Relaxed structures from a DFT study of an O vacancy near the interface of amorphous La2O3 on amorphous SiO2

They can include metastable forms and reference structures, such as a clean host or a free molecule. Learned potentials proposed many of the starting structures, and made any amorphous part.

A reaction's end (HLa36O123Si35, charge +1), relaxed in HSE06:
195
Lattice="11 0 0 0 11 0 0 0 26.0342" pbc="T T T"
Si 1.34 3.883 0.093
La 4.926 10.456 0.057
O 5.649 8.12 0.268
O 0.918 8.19 0.288
La 1.332 0.838 0.453
O 7.401 10.8 0.585
O 9.951 0.445 0.846
La 8.716 3.009 0.812
O 0.092 3.242 0.901
O 2.708 3.359 0.867
La 10.316 6.473 0.926
O 3.032 10.401 1.072
La 2.789 7.128 1.36
O 5.985 3.368 1.602
O 8.799 4.961 2.234
O 5.391 10.668 2.462
O 0.914 6.173 2.603
O 9.514 8.305 2.602
La 7.267 9.084 2.563
La 6.463 5.421 2.803
O 1.255 0.826 2.887
O 8.51 2.031 2.911
O 4.126 5.872 2.923
La 10.07 0.082 3.294
La 2.753 4.031 3.287
La 6.249 1.708 3.417
O 2.669 8.329 3.393
La 3.163 10.585 3.423
O 6.383 7.565 4.066
La 9.637 3.95 4.248
La 0.2 7.605 4.246
O 3.737 2.229 4.265
O 6.777 4.09 4.522
O 7.994 10.202 4.486
O 1.01 3.799 4.789
O 10.219 1.718 5.022
La 3.998 7.261 4.985
O 0.341 9.883 4.984
La 1.447 1.644 5.503
O 3.599 5.051 5.594
O 6.304 1.497 5.711
O 9.92 5.826 5.65
O 3.206 10.428 5.909
La 7.454 8.441 6.129
O 1.76 7.437 6.166
La 8.44 0.961 6.333
La 5.275 3.531 6.253
La 1.509 5.145 6.793
O 5.291 8.111 6.946
La 1.377 9.606 7.005
O 1.638 2.684 7.555
O 8.714 3.027 7.576
O 7.395 10.291 7.592
La 4.925 10.513 7.646
O 10.542 0.231 7.796
La 8.849 5.553 7.855
O 8.801 7.858 7.939
O 6.29 4.922 8.032
O 5.095 1.958 8.308
O 10.964 5.025 8.621
O 2.763 10.741 8.701
O 2.907 5.489 8.755
La 10.615 2.535 8.915
La 4.868 6.671 8.985
La 9.286 9.838 9.153
La 7.035 2.926 9.286
La 3.089 2.141 9.381
O 4.968 9.151 9.837
O 8.885 1.346 10.048
O 8.457 4.586 10.15
La 1.352 5.628 10.434
O 0.231 8.932 10.473
O 1.246 3.274 10.624
La 2.546 9.635 10.749
O 6.144 6.622 11.097
O 3.161 7.148 11.139
O 2.819 0.884 11.326
O 4.117 3.653 11.448
O 8.425 9.78 11.39
O 6.466 2.24 11.594
La 6.333 8.802 11.593
La 8.063 5.357 12.141
La 8.568 1.137 12.215
Si 5.355 3.126 12.354
H 5.09 10.861 12.494
La 2.021 2.498 12.638
O 10.645 6.244 12.602
La 10.272 8.742 12.6
La 4.258 6.078 12.767
O 10.997 1.431 12.976
O 5.989 4.434 13.05
O 1.909 5 13.069
O 1.561 9.566 13.065
O 8.818 3.338 13.235
O 8.161 7.623 13.327
O 4.621 2.147 13.505
Si 4.831 0.563 13.777
Si 0.568 5.591 13.766
O 5.66 7.807 13.815
O 9.585 10.615 14.009
O 3.454 0.019 14.378
Si 10.642 0.752 14.412
Si 2.092 10.114 14.465
O 6.181 0.337 14.641
O 10.776 4.442 14.609
Si 7.106 7.767 14.555
Si 9.469 3.457 14.697
O 0.992 6.762 14.86
O 0.989 0.133 15.127
O 9.967 2.003 15.26
O 3.55 6.296 15.38
O 2.51 8.839 15.379
O 7.354 9.123 15.424
O 7.358 6.55 15.609
O 8.326 4.1 15.673
Si 2.245 7.294 15.724
Si 6.757 10.514 15.941
O 5.671 4.701 16.16
Si 7.26 5.12 16.34
Si 4.262 5.362 16.575
O 7.867 0.392 16.713
O 3.139 4.255 16.934
O 5.489 10.288 16.911
O 2.11 7.245 17.335
O 0.981 2.879 17.744
O 4.511 6.37 17.813
O 7.626 5.172 17.932
Si 8.304 1.166 18.063
O 9.908 1.343 18.165
O 7.593 2.613 18.187
Si 2.397 3.52 18.175
Si 3.367 7.39 18.369
O 3.934 8.879 18.439
Si 5.188 9.876 18.439
O 3.411 2.36 18.64
Si 10.771 2.568 18.782
O 9.785 3.854 18.908
Si 8.165 3.969 18.883
O 6.523 9.167 19.061
O 4.797 0.196 19.282
O 7.829 0.372 19.372
O 1.992 4.555 19.359
Si 3.751 1.295 19.804
O 2.927 6.934 19.824
Si 7.596 9.93 20.017
O 0.382 2.209 20.245
O 9.048 9.24 20.226
O 2.409 0.543 20.293
O 7.661 4.096 20.415
Si 2.527 5.539 20.521
O 4.399 2.157 21.015
Si 1.093 1.03 21.114
O 3.837 4.807 21.099
O 0.348 8.253 21.169
O 0.018 10.842 21.204
Si 10.254 9.431 21.316
O 6.824 10.13 21.412
O 1.493 5.968 21.698
Si 4.403 3.524 21.872
Si 7.466 3.854 21.998
Si 1.349 7.518 22.212
O 2.872 8.127 22.216
O 5.886 3.87 22.355
O 1.641 1.558 22.544
O 8.027 2.417 22.526
O 9.536 9.377 22.749
O 8.129 5.045 22.846
Si 6.307 10.116 22.905
O 4.753 9.725 23.114
O 3.525 3.323 23.219
Si 3.868 8.396 23.44
O 6.393 0.581 23.582
O 0.823 7.789 23.711
Si 2.465 2.194 23.791
O 4.906 7.223 23.803
O 7.168 9.064 23.773
Si 7.555 1.69 23.909
Si 8.746 8.72 23.964
O 8.963 7.146 24.095
Si 8.273 5.691 24.321
O 8.795 0.899 24.605
O 1.372 2.993 24.702
O 0.957 10.351 24.737
O 3.366 1.336 24.82
O 3.023 8.678 24.805
Si 1.323 8.832 24.911
O 6.963 2.714 24.979
O 6.82 5.959 25.032
Si 5.481 6.855 25.301
O 9.163 4.909 25.367
O 9.206 9.35 25.372
La 4.836 3.547 25.715
Si 8.833 10.853 25.893
O 1.326 5.46 25.983
O 4.47 5.813 25.997

A reaction's end (HLa36O123Si35, charge +1), relaxed in HSE06:
195
Lattice="11 0 0 0 11 0 0 0 26.0342" pbc="T T T"
La 4.949 10.516 -0.002
Si 1.399 3.876 0.069
O 0.967 8.215 0.275
O 5.671 8.161 0.261
La 1.358 0.846 0.456
O 7.439 10.804 0.553
La 8.773 3.017 0.813
O 2.77 3.349 0.841
O 9.986 0.44 0.851
O 0.16 3.239 0.895
La 10.381 6.47 0.867
O 3.068 10.44 1.056
La 2.866 7.226 1.369
O 6.109 3.437 1.554
O 8.905 4.925 2.276
O 5.436 10.779 2.385
O 9.374 8.139 2.48
La 7.232 9.106 2.534
O 1.026 6.274 2.571
La 6.542 5.494 2.751
O 1.283 0.8 2.947
O 8.559 2.039 2.929
O 4.176 5.843 2.931
La 2.714 4.099 3.244
La 10.09 0.065 3.308
O 3 8.43 3.345
La 6.284 1.774 3.351
La 3.272 10.662 3.398
O 6.38 7.586 4.086
O 3.806 2.313 4.207
La 10.929 7.429 4.227
La 9.542 3.856 4.314
O 6.846 4.202 4.498
O 7.943 10.211 4.468
O 0.954 3.873 4.759
O 0.026 9.613 4.887
La 3.999 7.21 4.973
O 10.281 1.635 5.073
La 1.547 1.709 5.482
O 6.431 1.634 5.627
O 3.539 5.009 5.624
O 9.856 5.787 5.708
O 2.942 10.709 5.948
O 1.691 7.371 6.008
La 7.373 8.497 6.14
La 5.309 3.567 6.168
La 8.444 0.91 6.34
La 1.411 5.182 6.745
La 1.203 9.505 6.892
O 5.224 8.155 6.968
O 1.648 2.745 7.582
O 8.755 3.012 7.574
O 7.319 10.323 7.643
La 4.748 10.45 7.833
O 10.515 0.162 7.901
La 8.788 5.559 7.883
O 8.741 7.866 7.935
O 6.165 4.888 8.089
O 5.032 1.936 8.292
O 10.918 5.082 8.634
O 2.688 9.665 8.606
O 2.883 5.346 8.849
La 10.64 2.486 8.928
La 4.812 6.76 9.063
La 7.049 2.875 9.238
La 9.191 9.798 9.21
La 3.251 3.029 9.255
O 5.058 9.157 9.914
O 8.898 1.358 10.093
O 8.401 4.618 10.134
La 1.116 5.773 10.489
O 1.254 3.351 10.631
O 0.133 8.653 10.582
La 2.426 9.406 10.773
O 2.996 0.996 10.893
O 3.039 7.138 11.113
H 3.897 0.779 11.177
O 6.005 6.63 11.171
O 4.139 3.787 11.5
O 8.396 9.812 11.46
O 6.529 2.437 11.552
La 6.283 8.9 11.747
La 7.965 5.339 12.143
La 8.529 1.178 12.265
Si 5.366 3.166 12.395
La 2.083 2.556 12.603
O 10.615 6.207 12.636
La 10.186 8.723 12.709
La 4.236 6.084 12.796
O 0.114 1.493 13.024
O 1.867 4.958 13.119
O 1.457 9.618 13.063
O 5.946 4.445 13.185
O 4.597 2.053 13.329
O 8.846 3.38 13.255
O 8.112 7.58 13.366
Si 4.856 0.374 13.53
Si 0.541 5.589 13.818
O 5.622 7.732 13.9
O 9.579 10.708 13.976
O 3.36 0.132 14.243
Si 10.671 0.797 14.434
Si 2.075 10.163 14.44
Si 7.075 7.752 14.615
O 6.094 0.396 14.664
Si 9.457 3.491 14.737
O 10.746 4.497 14.716
O 0.992 6.81 14.844
O 0.949 0.101 15.188
O 9.969 2.035 15.273
O 2.559 8.864 15.3
O 3.529 6.301 15.39
O 7.329 9.164 15.378
O 8.286 4.103 15.694
O 7.372 6.585 15.706
Si 2.253 7.343 15.707
Si 6.699 10.551 15.909
O 5.658 4.73 16.201
Si 7.247 5.133 16.387
Si 4.245 5.388 16.596
O 7.83 0.407 16.695
O 5.478 10.246 16.922
O 3.123 4.283 16.959
O 2.102 7.331 17.316
O 0.991 2.868 17.745
O 4.485 6.412 17.821
Si 8.299 1.16 18.041
O 7.628 5.168 17.973
O 9.906 1.339 18.132
O 7.592 2.607 18.206
Si 2.401 3.51 18.186
Si 3.341 7.428 18.378
O 3.926 8.903 18.512
Si 5.203 9.873 18.458
O 3.434 2.357 18.627
Si 10.774 2.547 18.772
O 9.794 3.836 18.917
Si 8.175 3.955 18.901
O 6.535 9.15 19.076
O 4.847 0.211 19.292
O 7.857 0.352 19.353
O 1.993 4.514 19.398
Si 3.785 1.302 19.796
O 2.869 6.926 19.809
Si 7.63 9.914 20.003
O 0.384 2.174 20.233
O 9.084 9.221 20.202
O 2.446 0.542 20.281
O 7.676 4.094 20.433
Si 2.534 5.528 20.529
O 4.423 2.177 21.005
Si 1.123 1.013 21.099
O 3.873 4.832 21.093
O 0.376 8.224 21.156
O 0.065 10.811 21.195
Si 10.287 9.408 21.294
O 6.889 10.131 21.412
O 1.524 5.951 21.73
Si 4.425 3.54 21.865
Si 7.483 3.856 22.011
Si 1.382 7.512 22.209
O 2.906 8.123 22.204
O 5.904 3.875 22.375
O 1.672 1.549 22.527
O 8.053 2.42 22.529
O 9.565 9.356 22.725
O 8.146 5.052 22.854
Si 6.36 10.104 22.897
O 4.8 9.723 23.09
O 3.541 3.333 23.208
Si 3.903 8.405 23.423
O 6.447 0.561 23.592
O 0.858 7.812 23.705
Si 2.501 2.181 23.772
O 4.933 7.23 23.804
O 7.207 9.04 23.766
Si 7.597 1.687 23.911
Si 8.79 8.714 23.955
O 9.016 7.141 24.115
Si 8.298 5.697 24.325
O 8.853 0.916 24.602
O 1.406 2.966 24.693
O 0.99 10.378 24.73
O 3.414 1.324 24.792
O 3.061 8.714 24.785
Si 1.361 8.86 24.896
O 6.996 2.706 24.979
O 6.852 5.985 25.041
Si 5.514 6.888 25.304
O 9.262 9.363 25.348
O 9.181 4.901 25.37
La 4.893 3.594 25.696
Si 8.878 10.857 25.88
O 1.383 5.45 25.952
O 4.514 5.848 26.017
